Relaxed crystal structures

Pr3SnN (Pm-3m), relaxed in r2SCAN:
{"group": "Pm-3m", "cell": {"a": 5.055}, "sites": [["Pr", "3c", 0, 0.5, 0.5], ["Sn", "1a", 0, 0, 0], ["N", "1b", 0.5, 0.5, 0.5]]}

Pr3CdN (Pm-3m), relaxed in r2SCAN:
{"group": "Pm-3m", "cell": {"a": 5.081}, "sites": [["Pr", "3c", 0, 0.5, 0.5], ["Cd", "1a", 0, 0, 0], ["N", "1b", 0.5, 0.5, 0.5]]}

Pr3InN (Pm-3m), relaxed in r2SCAN:
{"group": "Pm-3m", "cell": {"a": 5.081}, "sites": [["Pr", "3c", 0, 0.5, 0.5], ["In", "1a", 0, 0, 0], ["N", "1b", 0.5, 0.5, 0.5]]}

Pr3SnC (Pm-3m), relaxed in r2SCAN:
{"group": "Pm-3m", "cell": {"a": 5.155}, "sites": [["Pr", "3c", 0, 0.5, 0.5], ["Sn", "1a", 0, 0, 0], ["C", "1b", 0.5, 0.5, 0.5]]}

Cr3RhN (Pm-3m), relaxed in r2SCAN:
{"group": "Pm-3m", "cell": {"a": 3.927}, "sites": [["Cr", "3c", 0, 0.5, 0.5], ["Rh", "1a", 0, 0, 0], ["N", "1b", 0.5, 0.5, 0.5]]}

Pr3InC (Pm-3m), relaxed in r2SCAN:
{"group": "Pm-3m", "cell": {"a": 5.185}, "sites": [["Pr", "3c", 0, 0.5, 0.5], ["In", "1a", 0, 0, 0], ["C", "1b", 0.5, 0.5, 0.5]]}
